Relaxed point defects in GaAl7Cu4Ni4 (P4/mmm)

Each is one defect in a periodic cell, named by the atoms that it adds and removes. Nearby atoms may have rearranged, and its site needn't be the most stable one. Unless it was free, the lattice is the bulk crystal's, which may come from another functional.

One Cu vacancy (Al35Cu19Ga5Ni20), relaxed in r2SCAN:
79
Lattice="-4.0933 -8.1866 0 -8.1866 4.0933 0 4.0933 -4.0933 -11.7729" pbc="T T T"
Al -1.963 -10.232 -11.685
Ga 0.002 -8.272 -11.662
Ga -8.187 -8.106 -11.668
Al -6.218 -6.142 -11.686
Cu 0.003 -6.13 -10.25
Cu -2.048 -4.093 -10.252
Cu -4.099 -2.056 -10.252
Cu 0.006 -2.039 -10.259
Cu -6.116 -8.204 -10.237
Cu -2.072 -8.172 -10.236
Cu -4.102 -6.147 -10.239
Cu -6.116 -4.077 -10.237
Cu 2.022 -4.112 -10.242
Al -2.007 -10.236 -8.739
Al -4.095 -8.192 -8.672
Al -0.002 -8.23 -8.732
Al -6.188 -6.139 -8.738
Al -2.05 -6.134 -8.696
Al -4.087 -4.088 -8.678
Al -0.006 -4.094 -8.679
Al -2.041 -2.053 -8.697
Al -6.14 -2.045 -8.691
Al -4.095 0.043 -8.732
Ni -4.116 -6.136 -7.351
Ni -6.156 -8.176 -7.348
Ni -2.035 -8.203 -7.349
Ni -0.003 -6.163 -7.346
Ni -8.191 -6.141 -7.311
Ni -6.157 -4.1 -7.35
Ni -2.044 -4.092 -7.323
Ni 0.021 -2.055 -7.335
Ni -4.09 -2.019 -7.344
Ni -6.126 0.009 -7.348
Al -4.093 -8.189 -5.901
Al -6.138 -6.14 -5.898
Al -2.049 -6.145 -5.901
Al -8.188 -4.087 -5.893
Al -4.099 -4.084 -5.901
Al 0.01 -4.102 -5.891
Al 2.04 -2.053 -5.887
Al -6.14 -2.042 -5.894
Al -2.043 -2.042 -5.896
Al -4.099 -0.004 -5.888
Ni -2.043 -8.19 -4.456
Ni -8.189 -6.139 -4.466
Ni -4.095 -6.142 -4.471
Ni -6.144 -4.088 -4.46
Ni -2.043 -4.088 -4.462
Ni -2.051 -0.006 -4.458
Ni -8.183 -2.049 -4.438
Ni -4.092 -2.043 -4.444
Ni -0.002 -2.049 -4.443
Ni -6.141 -0.002 -4.423
Al -4.095 -8.178 -3.11
Al -6.133 -6.139 -3.096
Al -2.059 -6.14 -3.098
Al -8.185 -4.098 -3.079
Al -4.093 -4.103 -3.112
Al -6.148 -2.059 -3.068
Al -2.047 -2.047 -3.062
Al -8.199 0.011 -3.082
Al -4.082 -0.006 -3.08
Al -6.126 2.056 -3.068
Cu -8.12 -6.152 -1.502
Cu -4.092 -6.14 -1.512
Cu -10.268 -4.071 -1.518
Cu -6.103 -4.115 -1.515
Cu -2.079 -4.125 -1.516
Cu -4.111 -2.12 -1.512
Cu -8.25 -2.033 -1.521
Cu -6.142 0 -1.546
Cu -2.018 0.031 -1.515
Cu -8.169 2.116 -1.513
Ga -8.187 -4.087 -0.032
Al -6.156 -2.046 -0.014
Al -2.048 -2.048 -0.028
Ga -8.186 0.007 -0.024
Ga -4.097 -0.012 -0.023
Al -6.129 2.045 -0.016
